Relaxed structures: ZrNBr on SnS

In the stack, the two sheets are strained by up to about 3% to share a cell.

The stack (Br24N24S16Sn16Zr24), relaxed in r2SCAN+rVV10:
104
Lattice="9.5985 0 0 -2.8628 14.3737 0 0 0 27.0116" pbc="T T F"
Sn 3.021 0.82 7.004
Sn 8.662 2.612 7.01
Sn 4.702 4.413 7.016
Sn 0.745 6.215 7.013
Sn 6.387 8.013 7.01
Sn 2.432 9.804 7.015
Sn -1.526 11.601 7.016
Sn 4.117 13.398 7.008
S 9.405 0.075 7.416
S 5.445 1.873 7.413
S 1.485 3.67 7.389
S 7.124 5.468 7.38
S 3.173 7.261 7.397
S -0.788 9.059 7.418
S 4.853 10.857 7.415
S 0.893 12.656 7.413
S 2.63 0.971 9.543
S 3.726 13.548 9.546
S 8.262 2.772 9.551
S 4.313 4.567 9.562
S 0.346 6.363 9.558
S 5.989 8.161 9.556
S 2.029 9.963 9.558
S -1.912 11.755 9.56
Sn 5.84 1.71 9.949
Sn 1.88 3.51 9.921
Sn 7.503 5.318 9.916
Sn 3.552 7.118 9.938
Sn -0.397 8.909 9.958
Sn 5.256 10.708 9.954
Sn 1.291 12.51 9.952
Sn -2.66 14.299 9.955
Br 2.369 0.57 13.435
Br 8.524 1.77 13.439
Br 0.941 7.751 13.442
Br 7.09 8.95 13.441
Br 3.647 10.145 13.445
Br 0.213 11.34 13.449
Br 6.378 12.541 13.444
Br 2.943 13.745 13.436
Br 5.079 2.978 13.453
Br 1.648 4.175 13.475
Br 7.823 5.359 13.478
Br 4.387 6.549 13.456
Zr 4.417 0.969 15.426
Zr 0.979 2.164 15.433
Zr 7.139 3.362 15.435
Zr 3.702 4.563 15.438
Zr 0.266 5.76 15.441
Zr 6.426 6.958 15.436
Zr 2.986 8.158 15.431
Zr -0.452 9.354 15.429
Zr 5.706 10.549 15.428
Zr 2.269 11.749 15.427
Zr -1.168 12.946 15.428
Zr 4.992 14.144 15.426
N 0.316 0.167 15.866
N 6.476 1.364 15.865
N 3.039 2.561 15.87
N -0.399 3.758 15.875
N 5.764 4.96 15.874
N 2.328 6.163 15.873
N -1.112 7.36 15.871
N 5.045 8.553 15.868
N 1.607 9.752 15.869
N -1.832 10.949 15.868
N 4.33 12.146 15.864
N 0.892 13.345 15.865
N 4.41 0.97 17.594
N 0.973 2.166 17.597
N 7.131 3.362 17.598
N 3.694 4.563 17.598
N 0.257 5.762 17.6
N 6.417 6.96 17.598
N 2.978 8.161 17.597
N -0.46 9.357 17.597
N 5.7 10.552 17.594
N 2.263 11.752 17.593
N -1.174 12.949 17.594
N 4.985 14.145 17.593
Zr 0.309 0.17 18.033
Zr 6.469 1.365 18.033
Zr 3.033 2.566 18.035
Zr -0.407 3.762 18.037
Zr 5.754 4.96 18.036
Zr 2.318 6.163 18.036
Zr -1.122 7.36 18.036
Zr 5.037 8.555 18.035
Zr 1.6 9.756 18.034
Zr -1.839 10.952 18.033
Zr 4.322 12.147 18.031
Zr 0.885 13.348 18.033
Br 2.362 0.57 20.013
Br 8.52 1.765 20.014
Br 5.083 2.965 20.011
Br 1.646 4.164 20.014
Br 7.804 5.36 20.014
Br 4.367 6.559 20.011
Br 0.93 7.758 20.014
Br 7.089 8.954 20.014
Br 3.651 10.153 20.011
Br 0.214 11.352 20.013
Br 6.373 12.547 20.013
Br 2.935 13.745 20.011
